Relaxed surfaces of CuV2O6 (Pbam)

Miller indices refer to the conventional cell with roughly a = 13.5 Å, b = 3.6 Å, c = 5.3 Å. A slab's termination, or an adsorbate's site, needn't be the most stable one. Unless it was free, the lattice is the bulk crystal's, which may come from another functional.

A (010) slab (6 Cu, 36 O and 12 V atoms, net moment 6 μB), relaxed in r2SCAN:
54
Lattice="5.351 0 0 0 13.3852 0 0 0 25.1009" pbc="T T F"
O 1.303 12.125 7.115
O 4.048 12.125 7.115
O 2.676 9.535 7.338
V 2.676 11.304 7.56
Cu 0 13.377 7.669
O 1.308 1.226 8.291
O 4.043 1.226 8.291
O 2.676 3.768 8.53
V 2.676 2.02 8.789
V 2.676 8.908 9.062
O 1.326 7.963 9.163
O 4.025 7.963 9.163
O 2.676 11.006 9.288
Cu 0 6.706 9.707
V 2.676 4.463 10.242
O 1.328 5.417 10.215
O 4.023 5.417 10.215
O 2.676 2.356 10.534
O 2.676 9.45 10.95
V 2.676 11.363 11.183
O 1.312 12.282 11.184
O 4.039 12.282 11.184
Cu 0 0.023 11.863
O 2.676 4.023 12.161
V 2.676 2.079 12.445
O 1.312 1.158 12.535
O 4.039 1.158 12.535
O 1.312 7.851 12.566
O 4.039 7.851 12.566
V 2.676 8.771 12.656
O 2.676 10.716 12.94
Cu 0 6.716 13.238
V 2.676 4.67 13.918
O 1.312 5.589 13.917
O 4.039 5.589 13.917
O 2.676 2.758 14.151
O 2.676 9.049 14.567
V 2.676 11.155 14.859
O 1.328 12.11 14.886
O 4.023 12.11 14.886
Cu 0 0.013 15.394
O 2.676 4.314 15.813
O 1.326 1.27 15.938
O 4.025 1.27 15.938
V 2.676 2.216 16.039
V 2.676 8.713 16.312
O 2.676 10.46 16.571
O 1.308 7.919 16.81
O 4.043 7.919 16.81
Cu 0 6.685 17.432
V 2.676 4.611 17.541
O 2.676 2.843 17.762
O 1.303 5.432 17.986
O 4.048 5.432 17.986

A (001) slab (8 Cu, 48 O and 16 V atoms, net moment 8 μB), relaxed in r2SCAN with the first 20 atoms held:
72
Lattice="7.2237 0 0 0 13.3852 0 0 0 25.262" pbc="T T F"
O 2.891 1.142 11.314
O 6.503 1.142 11.314
O 1.085 5.55 11.314
O 4.697 5.55 11.314
O 2.527 7.835 11.314
O 6.138 7.835 11.314
O 0.721 12.243 11.314
O 4.333 12.243 11.314
Cu 0 0 12.631
Cu 3.612 0 12.631
Cu 1.806 6.693 12.631
Cu 5.418 6.693 12.631
O 2.891 1.142 13.948
O 6.503 1.142 13.948
O 1.085 5.55 13.948
O 4.697 5.55 13.948
O 2.527 7.835 13.948
O 6.138 7.835 13.948
O 0.721 12.243 13.948
O 4.333 12.243 13.948
Cu 1.284 0.188 8.388
Cu 0.522 6.88 8.388
O 2.617 1.394 8.506
O 1.134 5.205 8.504
O 6.413 8.087 8.506
O 0.672 11.897 8.504
O 6.95 1.193 8.608
O 2.08 7.885 8.608
O 4.828 5.547 8.657
O 4.201 12.24 8.657
O 4.738 2.52 9.744
O 4.291 9.212 9.744
V 4.741 4.614 9.939
V 4.289 11.306 9.939
V 2.945 2.124 9.982
V 6.527 2.075 9.965
V 1.117 4.505 10.04
V 2.502 8.767 9.965
V 6.085 8.817 9.982
V 0.689 11.197 10.04
O 2.941 4.029 10.056
O 6.529 4.006 10.064
O 2.501 10.699 10.064
O 6.089 10.722 10.056
O 1.122 2.642 10.256
O 0.684 9.335 10.256
O 4.733 2.642 15.006
O 4.296 9.335 15.006
O 2.917 4.006 15.198
O 6.553 4.029 15.206
V 4.729 4.505 15.222
O 2.477 10.722 15.206
O 6.113 10.699 15.198
V 4.301 11.197 15.222
V 2.916 2.075 15.297
V 6.556 2.124 15.28
V 1.129 4.614 15.323
V 2.473 8.817 15.28
V 6.114 8.767 15.297
V 0.677 11.306 15.323
O 1.126 2.52 15.518
O 0.679 9.212 15.518
O 1.217 5.547 16.605
O 0.589 12.24 16.605
O 3.338 1.193 16.654
O 5.692 7.885 16.654
O 6.229 1.394 16.756
O 4.746 5.205 16.758
O 2.801 8.087 16.756
O 4.284 11.897 16.758
Cu 4.896 0.188 16.874
Cu 4.133 6.88 16.874

A (110) slab (6 Cu, 36 O and 12 V atoms, net moment 6 μB), relaxed in r2SCAN with the first 20 atoms held:
54
Lattice="5.351 0 0 0 13.864 0 0 0 25.0834" pbc="T T F"
O 2.676 1.845 10.829
O 2.676 7.314 10.767
V 2.676 9.232 11.271
O 1.317 10.126 11.548
O 4.034 10.126 11.548
O 1.317 5.4 12.143
O 4.034 5.4 12.143
O 2.676 13.859 12.201
V 2.676 6.311 12.353
Cu 0 4.109 12.542
Cu 0 11.041 12.542
V 2.676 1.907 12.73
O 1.317 2.819 12.94
O 4.034 2.819 12.94
O 2.676 8.223 12.883
O 1.317 11.956 13.535
O 4.034 11.956 13.535
V 2.676 12.85 13.812
O 2.676 0.904 14.316
O 2.676 6.373 14.254
O 2.676 8.33 7.231
V 2.676 9.99 7.887
O 1.299 10.926 7.865
O 4.052 10.926 7.865
O 2.676 0.992 8.595
O 1.331 6.299 8.622
O 4.02 6.299 8.622
Cu 0 4.921 8.79
V 2.676 7.242 8.771
Cu 0 11.905 8.864
O 1.305 3.537 8.957
O 4.046 3.537 8.957
V 2.676 2.63 9.22
O 2.676 9.175 9.439
O 1.329 12.884 9.878
O 4.022 12.884 9.878
V 2.676 13.795 10.176
V 2.676 8.287 14.907
O 1.329 9.198 15.206
O 4.022 9.198 15.206
O 2.676 12.907 15.645
V 2.676 5.588 15.863
O 1.305 4.682 16.126
O 4.046 4.682 16.126
Cu 0 10.177 16.22
V 2.676 0.977 16.312
Cu 0 3.297 16.293
O 1.331 1.919 16.462
O 4.02 1.919 16.462
O 2.676 7.226 16.489
O 1.299 11.156 17.219
O 4.052 11.156 17.219
V 2.676 12.092 17.197
O 2.676 13.753 17.852

A (201) slab (6 Cu, 36 O and 12 V atoms, net moment 6 μB), relaxed in r2SCAN with the first 18 atoms held:
54
Lattice="3.6119 0 0 0 17.1376 0 0 0 27.7939" pbc="T T F"
O 2.891 6.753 12.155
O 2.527 15.322 12.155
V 0.756 3.39 13.104
V 1.05 11.959 13.104
O 2.548 2.957 13.451
O 2.87 11.525 13.451
O 0.721 4.969 13.582
O 1.085 13.538 13.582
Cu 0 6.683 13.897
Cu 1.806 15.252 13.897
O 2.891 8.398 14.212
O 2.527 16.966 14.212
O 0.742 1.841 14.343
O 1.064 10.41 14.343
V 2.562 1.408 14.689
V 2.856 9.976 14.689
O 0.721 6.613 15.639
O 1.085 15.182 15.639
O 1.118 8.414 7.533
O 0.688 16.983 7.533
V 0.683 0.322 9.025
O 0.604 2.054 8.959
V 1.123 8.891 9.025
O 1.202 10.623 8.959
O 2.484 0.032 9.63
O 2.934 8.601 9.63
Cu 0.088 3.576 9.751
Cu 1.718 12.145 9.751
O 2.958 5.252 9.861
O 2.46 13.82 9.861
O 1.121 7.218 10.176
O 0.685 15.786 10.176
V 2.897 6.816 10.502
V 2.521 15.384 10.502
O 0.737 3.27 11.46
O 1.069 11.839 11.46
O 2.543 1.528 16.334
O 2.875 10.097 16.334
V 0.715 6.551 17.292
V 1.091 15.12 17.292
O 2.491 6.149 17.618
O 2.927 14.718 17.618
O 0.654 8.115 17.933
O 1.152 16.684 17.933
Cu 1.894 1.221 18.043
Cu 3.524 9.79 18.043
O 0.678 4.765 18.163
O 1.128 13.334 18.163
O 2.41 2.743 18.835
V 2.489 4.475 18.769
O 3.008 11.312 18.835
V 2.929 13.044 18.769
O 2.494 4.952 20.26
O 2.924 13.521 20.26
